Relaxed structures from a DFT study of the reaction AlMe2(OiPr) → AlMe(OiPr)* + Me* (dissociative adsorption) on bare Ru(0001)

They can include metastable forms and reference structures, such as a clean host or a free molecule. Learned potentials proposed many of the starting structures, and made any amorphous part.

A slab (AlC5H13ORu64), relaxed in r2SCAN+rVV10 with the first 32 atoms held:
84
Lattice="10.788 0 0 -5.394 9.3427 0 0 0 25" pbc="T T F"
Ru 0 1.557 6
Ru 2.697 1.557 6
Ru 5.394 1.557 6
Ru 8.091 1.557 6
Ru -1.348 3.893 6
Ru 1.349 3.893 6
Ru 4.046 3.893 6
Ru 6.743 3.893 6
Ru -2.697 6.229 6
Ru 0 6.229 6
Ru 2.697 6.229 6
Ru 5.394 6.229 6
Ru -4.045 8.564 6
Ru -1.348 8.564 6
Ru 1.349 8.564 6
Ru 4.046 8.564 6
Ru 1.349 0.779 8.126
Ru 4.045 0.779 8.126
Ru 6.743 0.779 8.126
Ru 9.44 0.779 8.126
Ru 0 3.114 8.126
Ru 2.697 3.114 8.126
Ru 5.394 3.114 8.126
Ru 8.091 3.114 8.126
Ru -1.348 5.45 8.126
Ru 1.349 5.45 8.126
Ru 4.046 5.45 8.126
Ru 6.743 5.45 8.126
Ru -2.697 7.786 8.126
Ru 0 7.786 8.126
Ru 2.697 7.786 8.126
Ru 5.394 7.786 8.126
Ru 5.395 1.565 10.247
Ru -1.349 3.893 10.239
Ru 6.741 3.893 10.248
Ru -2.7 6.239 10.225
Ru -1.355 8.555 10.249
Ru 1.344 8.559 10.238
Ru -0.003 1.552 10.261
Ru 2.691 1.565 10.263
Ru 8.091 1.563 10.257
Ru 1.348 3.893 10.259
Ru 4.047 3.892 10.25
Ru -0.012 6.225 10.253
Ru 2.694 6.231 10.255
Ru 5.388 6.228 10.258
Ru -4.05 8.569 10.253
Ru 4.044 8.569 10.26
Ru 1.342 0.78 12.305
Ru 4.002 0.802 12.284
Ru 6.74 0.76 12.325
Ru 9.447 0.788 12.304
Ru -0.018 3.104 12.301
Ru 2.703 3.099 12.295
Ru 5.385 3.137 12.302
Ru 8.102 3.142 12.302
Ru -1.401 5.422 12.309
Ru 1.386 5.444 12.337
Ru 4.072 5.454 12.299
Ru 6.754 5.452 12.303
Ru -2.714 7.786 12.302
Ru 2.752 7.788 12.29
Ru 5.393 7.788 12.303
Ru 0.001 7.87 12.382
H 6.523 0.58 14.196
C 0.508 8.939 14.208
Al -0.313 6.222 14.428
O 1.38 5.645 14.464
H 3.316 5.063 14.724
H -0.381 9.265 14.761
H 1.137 8.349 14.887
H 1.846 3.126 15.143
C 2.414 5.194 15.35
C 2.033 3.853 15.94
H 3.002 7.193 15.896
H -2.11 7.01 16.047
C -1.117 6.571 16.174
C 2.696 6.264 16.383
H 1.125 3.946 16.542
H 2.835 3.47 16.573
H -1.243 5.639 16.735
H -0.524 7.251 16.792
H 3.505 5.945 17.041
H 1.81 6.454 16.994

A slab (AlC5H13ORu64), relaxed in r2SCAN+rVV10 with the first 32 atoms held:
84
Lattice="10.788 0 0 -5.394 9.3427 0 0 0 25" pbc="T T F"
Ru 0 1.557 6
Ru 2.697 1.557 6
Ru 5.394 1.557 6
Ru 8.091 1.557 6
Ru -1.348 3.893 6
Ru 1.349 3.893 6
Ru 4.046 3.893 6
Ru 6.743 3.893 6
Ru -2.697 6.229 6
Ru 0 6.229 6
Ru 2.697 6.229 6
Ru 5.394 6.229 6
Ru -4.045 8.564 6
Ru -1.348 8.564 6
Ru 1.349 8.564 6
Ru 4.046 8.564 6
Ru 1.349 0.779 8.126
Ru 4.045 0.779 8.126
Ru 6.743 0.779 8.126
Ru 9.44 0.779 8.126
Ru 0 3.114 8.126
Ru 2.697 3.114 8.126
Ru 5.394 3.114 8.126
Ru 8.091 3.114 8.126
Ru -1.348 5.45 8.126
Ru 1.349 5.45 8.126
Ru 4.046 5.45 8.126
Ru 6.743 5.45 8.126
Ru -2.697 7.786 8.126
Ru 0 7.786 8.126
Ru 2.697 7.786 8.126
Ru 5.394 7.786 8.126
Ru 5.389 1.569 10.247
Ru -1.356 3.885 10.22
Ru -2.694 6.235 10.249
Ru 0.003 6.23 10.229
Ru -4.05 8.574 10.248
Ru 1.348 8.56 10.246
Ru 0 1.553 10.263
Ru 2.689 1.567 10.259
Ru 8.096 1.559 10.253
Ru 1.349 3.898 10.256
Ru 4.044 3.894 10.254
Ru 6.739 3.894 10.256
Ru 2.69 6.236 10.256
Ru 5.393 6.232 10.25
Ru -1.348 8.557 10.261
Ru 4.043 8.565 10.264
Ru 1.324 0.816 12.301
Ru 4.047 0.796 12.31
Ru 6.742 0.774 12.314
Ru 9.445 0.788 12.3
Ru -0.007 3.122 12.3
Ru 2.684 3.142 12.302
Ru 8.097 3.137 12.296
Ru 5.387 3.163 12.298
Ru -1.34 5.416 12.29
Ru 6.736 5.425 12.297
Ru 1.343 5.462 12.307
Ru 4.042 5.455 12.305
Ru -2.743 7.791 12.338
Ru 2.719 7.759 12.306
Ru 5.366 7.795 12.302
Ru 0.014 7.846 12.385
C 0.056 9.301 14.033
H 6.333 0.663 14.235
H 4.538 0.578 14.298
Al -1.388 6.556 14.46
O -2.757 7.717 14.497
H 5.978 7.784 14.542
H 1.505 0.709 14.929
H 0.153 8.619 14.888
C -3.957 7.919 15.249
C -3.985 9.341 15.761
H 6.718 5.866 15.895
H 0.479 5.982 16.101
C -0.579 6.236 16.211
H 0.468 0.207 16.272
C 6.697 6.869 16.331
H 2.238 0.171 16.452
H -1.064 5.388 16.705
H 5.745 6.99 16.852
H -0.659 7.096 16.883
H -3.283 6.958 17.061

A slab (AlC5H13ORu64), relaxed in r2SCAN+rVV10 with the first 32 atoms held:
84
Lattice="10.788 0 0 -5.394 9.3427 0 0 0 25" pbc="T T F"
Ru 0 1.557 6
Ru 2.697 1.557 6
Ru 5.394 1.557 6
Ru 8.091 1.557 6
Ru -1.348 3.893 6
Ru 1.349 3.893 6
Ru 4.046 3.893 6
Ru 6.743 3.893 6
Ru -2.697 6.229 6
Ru 0 6.229 6
Ru 2.697 6.229 6
Ru 5.394 6.229 6
Ru -4.045 8.564 6
Ru -1.348 8.564 6
Ru 1.349 8.564 6
Ru 4.046 8.564 6
Ru 1.349 0.779 8.126
Ru 4.045 0.779 8.126
Ru 6.743 0.779 8.126
Ru 9.44 0.779 8.126
Ru 0 3.114 8.126
Ru 2.697 3.114 8.126
Ru 5.394 3.114 8.126
Ru 8.091 3.114 8.126
Ru -1.348 5.45 8.126
Ru 1.349 5.45 8.126
Ru 4.046 5.45 8.126
Ru 6.743 5.45 8.126
Ru -2.697 7.786 8.126
Ru 0 7.786 8.126
Ru 2.697 7.786 8.126
Ru 5.394 7.786 8.126
Ru 2.691 1.565 10.238
Ru 5.396 1.553 10.246
Ru 4.036 3.902 10.25
Ru -0.004 6.228 10.24
Ru 2.704 6.227 10.226
Ru 1.347 8.565 10.248
Ru 0 1.558 10.256
Ru 8.085 1.557 10.25
Ru -1.353 3.893 10.259
Ru 1.347 3.904 10.253
Ru 6.748 3.895 10.263
Ru -2.702 6.232 10.259
Ru 5.397 6.231 10.254
Ru -4.045 8.563 10.259
Ru -1.348 8.562 10.257
Ru 4.043 8.569 10.259
Ru 1.319 0.729 12.289
Ru 4.023 0.791 12.325
Ru 6.759 0.774 12.299
Ru 9.423 0.754 12.299
Ru -0.031 3.084 12.337
Ru 5.428 3.14 12.282
Ru 8.067 3.117 12.297
Ru -1.353 5.47 12.301
Ru 1.345 5.508 12.31
Ru 4.047 5.464 12.302
Ru 6.74 5.455 12.303
Ru -2.697 7.774 12.303
Ru 0.014 7.762 12.302
Ru 2.686 7.774 12.304
Ru 5.39 7.785 12.303
Ru 2.763 3.071 12.385
H 3.978 1.064 14.197
C 3.438 2.093 14.209
Al 1.484 4.17 14.432
O 0.141 2.988 14.464
H 9.525 1.534 14.731
H 4.164 2.699 14.763
H 2.611 1.844 14.886
H 8.449 3.75 14.998
C -0.768 2.312 15.343
C -1.818 3.281 15.841
H 0.723 0.918 16.035
H 2.951 5.423 16.105
C 2.172 4.661 16.194
H -1.357 4.072 16.438
C 0.008 1.631 16.451
H 8.228 2.765 16.454
H 2.6 3.803 16.72
H 1.381 5.072 16.827
H 10.114 1.085 17.104
H 0.546 2.367 17.053

A slab (AlC5H13ORu64), relaxed in r2SCAN+rVV10 with the first 32 atoms held:
84
Lattice="10.788 0 0 -5.394 9.3427 0 0 0 25" pbc="T T F"
Ru 0 1.557 6
Ru 2.697 1.557 6
Ru 5.394 1.557 6
Ru 8.091 1.557 6
Ru -1.348 3.893 6
Ru 1.349 3.893 6
Ru 4.046 3.893 6
Ru 6.743 3.893 6
Ru -2.697 6.229 6
Ru 0 6.229 6
Ru 2.697 6.229 6
Ru 5.394 6.229 6
Ru -4.045 8.564 6
Ru -1.348 8.564 6
Ru 1.349 8.564 6
Ru 4.046 8.564 6
Ru 1.349 0.779 8.126
Ru 4.045 0.779 8.126
Ru 6.743 0.779 8.126
Ru 9.44 0.779 8.126
Ru 0 3.114 8.126
Ru 2.697 3.114 8.126
Ru 5.394 3.114 8.126
Ru 8.091 3.114 8.126
Ru -1.348 5.45 8.126
Ru 1.349 5.45 8.126
Ru 4.046 5.45 8.126
Ru 6.743 5.45 8.126
Ru -2.697 7.786 8.126
Ru 0 7.786 8.126
Ru 2.697 7.786 8.126
Ru 5.394 7.786 8.126
Ru -1.345 3.887 10.223
Ru 4.049 3.893 10.25
Ru 6.739 3.894 10.249
Ru -2.7 6.232 10.236
Ru 2.686 6.228 10.238
Ru 0.001 1.553 10.255
Ru 2.7 1.551 10.266
Ru 5.394 1.562 10.251
Ru 8.087 1.558 10.255
Ru 1.337 3.896 10.25
Ru -0.008 6.223 10.256
Ru 5.394 6.228 10.258
Ru -4.052 8.569 10.26
Ru -1.352 8.568 10.254
Ru 1.349 8.564 10.257
Ru 4.046 8.566 10.258
Ru 1.344 0.78 12.306
Ru 4.034 0.793 12.306
Ru 6.764 0.808 12.294
Ru 9.44 0.787 12.299
Ru -0.008 3.111 12.301
Ru 2.691 3.076 12.285
Ru 5.404 3.107 12.3
Ru 8.093 3.128 12.303
Ru -1.407 5.418 12.302
Ru 6.769 5.45 12.301
Ru 4.022 5.464 12.331
Ru -2.725 7.779 12.296
Ru 0.001 7.824 12.331
Ru 2.722 7.833 12.289
Ru 5.403 7.794 12.302
Ru 1.413 5.429 12.398
C 2.592 5.53 14.222
H 3.752 5.454 14.207
Al -0.2 5.981 14.423
O 0.014 7.766 14.476
H 4.44 0.231 14.559
H 2.461 6.458 14.796
H 2.361 4.68 14.874
H 6.835 0.571 15.03
C -0.437 8.879 15.259
C 6.162 0.247 15.833
H -2.277 7.904 15.816
H 0.015 4.048 16.071
C -0.217 5.112 16.172
C -1.446 8.431 16.294
H 5.857 1.131 16.397
H 1.323 8.921 16.496
H -1.209 5.184 16.628
H -1.851 9.3 16.816
H 0.503 5.554 16.868
H -0.983 7.768 17.029

A slab (AlC5H13ORu64), relaxed in r2SCAN+rVV10 with the first 32 atoms held:
84
Lattice="10.788 0 0 -5.394 9.3427 0 0 0 25" pbc="T T F"
Ru 0 1.557 6
Ru 2.697 1.557 6
Ru 5.394 1.557 6
Ru 8.091 1.557 6
Ru -1.348 3.893 6
Ru 1.349 3.893 6
Ru 4.046 3.893 6
Ru 6.743 3.893 6
Ru -2.697 6.229 6
Ru 0 6.229 6
Ru 2.697 6.229 6
Ru 5.394 6.229 6
Ru -4.045 8.564 6
Ru -1.348 8.564 6
Ru 1.349 8.564 6
Ru 4.046 8.564 6
Ru 1.349 0.779 8.126
Ru 4.045 0.779 8.126
Ru 6.743 0.779 8.126
Ru 9.44 0.779 8.126
Ru 0 3.114 8.126
Ru 2.697 3.114 8.126
Ru 5.394 3.114 8.126
Ru 8.091 3.114 8.126
Ru -1.348 5.45 8.126
Ru 1.349 5.45 8.126
Ru 4.046 5.45 8.126
Ru 6.743 5.45 8.126
Ru -2.697 7.786 8.126
Ru 0 7.786 8.126
Ru 2.697 7.786 8.126
Ru 5.394 7.786 8.126
Ru 0.001 1.554 10.227
Ru 6.739 3.896 10.249
Ru -2.704 6.237 10.22
Ru 1.348 8.569 10.227
Ru 2.696 1.558 10.26
Ru 5.395 1.562 10.252
Ru 8.087 1.559 10.254
Ru -1.345 3.898 10.25
Ru 1.346 3.892 10.255
Ru 4.047 3.896 10.256
Ru -0.006 6.228 10.26
Ru 2.702 6.232 10.258
Ru 5.387 6.227 10.259
Ru -4.049 8.565 10.254
Ru -1.352 8.562 10.258
Ru 4.045 8.559 10.256
Ru 1.341 0.782 12.297
Ru 4.022 0.788 12.293
Ru 6.737 0.781 12.342
Ru 9.468 0.802 12.293
Ru -0.025 3.078 12.309
Ru 2.707 3.092 12.305
Ru 5.401 3.121 12.3
Ru 8.097 3.124 12.304
Ru 1.371 5.43 12.346
Ru 6.746 5.444 12.303
Ru -1.387 5.46 12.306
Ru 4.077 5.458 12.299
Ru -2.698 7.785 12.296
Ru -0.001 7.806 12.335
Ru 2.7 7.806 12.329
Ru 5.398 7.789 12.297
C 1.352 8.573 14.002
Al -0.303 4.585 14.445
H 0.48 8.026 14.432
H 2.262 8.04 14.383
H 6.758 0.235 14.48
O 1.316 5.376 14.519
H 2.888 3.16 14.634
H 3.324 5.608 14.804
C 2.468 5.172 15.352
C 2.732 3.7 15.583
H 1.896 3.224 16.103
H -2.11 3.837 16.07
H 3.641 3.56 16.173
C -1.089 4.207 16.196
H 2.073 6.983 16.464
C 2.274 5.928 16.654
H -0.527 3.451 16.752
H -1.135 5.109 16.813
H 1.433 5.51 17.212
H 3.171 5.851 17.27

A slab (AlC5H13ORu64), relaxed in r2SCAN+rVV10 with the first 32 atoms held:
84
Lattice="10.788 0 0 -5.394 9.3427 0 0 0 25" pbc="T T F"
Ru 0 1.557 6
Ru 2.697 1.557 6
Ru 5.394 1.557 6
Ru 8.091 1.557 6
Ru -1.348 3.893 6
Ru 1.349 3.893 6
Ru 4.046 3.893 6
Ru 6.743 3.893 6
Ru -2.697 6.229 6
Ru 0 6.229 6
Ru 2.697 6.229 6
Ru 5.394 6.229 6
Ru -4.045 8.564 6
Ru -1.348 8.564 6
Ru 1.349 8.564 6
Ru 4.046 8.564 6
Ru 1.349 0.779 8.126
Ru 4.045 0.779 8.126
Ru 6.743 0.779 8.126
Ru 9.44 0.779 8.126
Ru 0 3.114 8.126
Ru 2.697 3.114 8.126
Ru 5.394 3.114 8.126
Ru 8.091 3.114 8.126
Ru -1.348 5.45 8.126
Ru 1.349 5.45 8.126
Ru 4.046 5.45 8.126
Ru 6.743 5.45 8.126
Ru -2.697 7.786 8.126
Ru 0 7.786 8.126
Ru 2.697 7.786 8.126
Ru 5.394 7.786 8.126
Ru -1.352 3.88 10.217
Ru 1.345 3.894 10.245
Ru 0.001 6.24 10.248
Ru 1.349 8.567 10.221
Ru 0.001 1.559 10.256
Ru 2.694 1.56 10.255
Ru 5.391 1.562 10.262
Ru 8.084 1.556 10.255
Ru 4.043 3.894 10.254
Ru 6.74 3.899 10.253
Ru -2.701 6.238 10.251
Ru 2.697 6.232 10.256
Ru 5.393 6.232 10.251
Ru -4.049 8.567 10.254
Ru -1.349 8.559 10.273
Ru 4.047 8.559 10.256
Ru 1.328 0.803 12.3
Ru 4.035 0.821 12.3
Ru 6.746 0.785 12.336
Ru 9.455 0.805 12.285
Ru -0.009 3.134 12.293
Ru 2.695 3.131 12.299
Ru 5.392 3.129 12.3
Ru 8.088 3.118 12.294
Ru -1.348 5.412 12.282
Ru 1.344 5.42 12.301
Ru 6.731 5.438 12.307
Ru 4.043 5.453 12.299
Ru 2.708 7.792 12.348
Ru 5.366 7.774 12.289
Ru -2.722 7.82 12.357
Ru 0.025 7.783 12.382
C 1.444 8.617 13.996
H 6.803 0.303 14.431
H 0.513 8.098 14.372
Al -1.48 6.416 14.485
H 2.29 8.09 14.489
H 1.138 0.698 14.57
O -2.716 7.701 14.56
H 3.648 0.895 14.71
H 5.722 8.603 15.24
C -4.276 9.335 15.422
C -2.933 8.667 15.599
C 3.591 0.335 15.659
H -0.84 9.199 15.842
H 0.133 5.362 16.162
H 0.861 0.59 16.299
C -0.744 6.008 16.253
H 3.413 1.068 16.449
H -2.947 8.092 16.535
H -0.451 6.899 16.815
H -1.482 5.471 16.858

A slab (AlC5H13ORu64), relaxed in r2SCAN+rVV10 with the first 32 atoms held:
84
Lattice="10.788 0 0 -5.394 9.3427 0 0 0 25" pbc="T T F"
Ru 0 1.557 6
Ru 2.697 1.557 6
Ru 5.394 1.557 6
Ru 8.091 1.557 6
Ru -1.348 3.893 6
Ru 1.348 3.893 6
Ru 4.045 3.893 6
Ru 6.743 3.893 6
Ru -2.697 6.228 6
Ru 0 6.228 6
Ru 2.697 6.228 6
Ru 5.394 6.228 6
Ru -4.045 8.564 6
Ru -1.348 8.564 6
Ru 1.348 8.564 6
Ru 4.045 8.564 6
Ru 1.348 0.779 8.126
Ru 4.045 0.779 8.126
Ru 6.743 0.779 8.126
Ru 9.44 0.779 8.126
Ru 0 3.114 8.126
Ru 2.697 3.114 8.126
Ru 5.394 3.114 8.126
Ru 8.091 3.114 8.126
Ru -1.348 5.45 8.126
Ru 1.348 5.45 8.126
Ru 4.045 5.45 8.126
Ru 6.743 5.45 8.126
Ru -2.697 7.786 8.126
Ru 0 7.786 8.126
Ru 2.697 7.786 8.126
Ru 5.394 7.786 8.126
Ru 0.005 1.552 10.249
Ru 5.39 1.555 10.235
Ru 8.096 1.557 10.238
Ru -2.707 6.234 10.248
Ru 2.7 6.23 10.232
Ru 4.04 8.573 10.238
Ru 2.686 1.564 10.262
Ru -1.353 3.896 10.254
Ru 1.35 3.888 10.257
Ru 4.038 3.894 10.25
Ru 6.743 3.896 10.251
Ru -0.003 6.236 10.261
Ru 5.39 6.225 10.256
Ru -4.038 8.566 10.259
Ru -1.355 8.562 10.255
Ru 1.349 8.563 10.261
Ru 1.341 0.768 12.299
Ru 4.03 0.804 12.301
Ru 6.748 0.839 12.308
Ru 9.432 0.772 12.302
Ru -0.004 3.138 12.329
Ru 2.73 3.107 12.3
Ru 5.397 3.108 12.3
Ru 8.05 3.091 12.298
Ru -1.342 5.424 12.318
Ru 1.335 5.424 12.319
Ru 4.046 5.46 12.302
Ru 6.726 5.45 12.299
Ru -2.732 7.789 12.3
Ru 2.74 7.76 12.312
Ru 5.38 7.791 12.303
Ru -0.029 7.8 12.355
C -0.003 4.662 14.015
H -0.912 5.189 14.398
H 0.867 5.208 14.445
Al 1.66 8.704 14.425
H -0.011 3.655 14.486
O 0.059 7.873 14.515
H 3.789 0.668 14.649
H -1.928 7.554 14.85
C -1.081 8.03 15.375
C 3.992 0.15 15.601
H 8.818 0.22 16.045
H 4.82 0.666 16.094
H 3.094 0.256 16.213
C 2.446 9.093 16.174
H -0.575 6.248 16.49
C -0.82 7.294 16.676
H 2.592 8.172 16.748
H 7.222 0.423 16.775
H 0.013 7.755 17.211
H -1.705 7.334 17.314
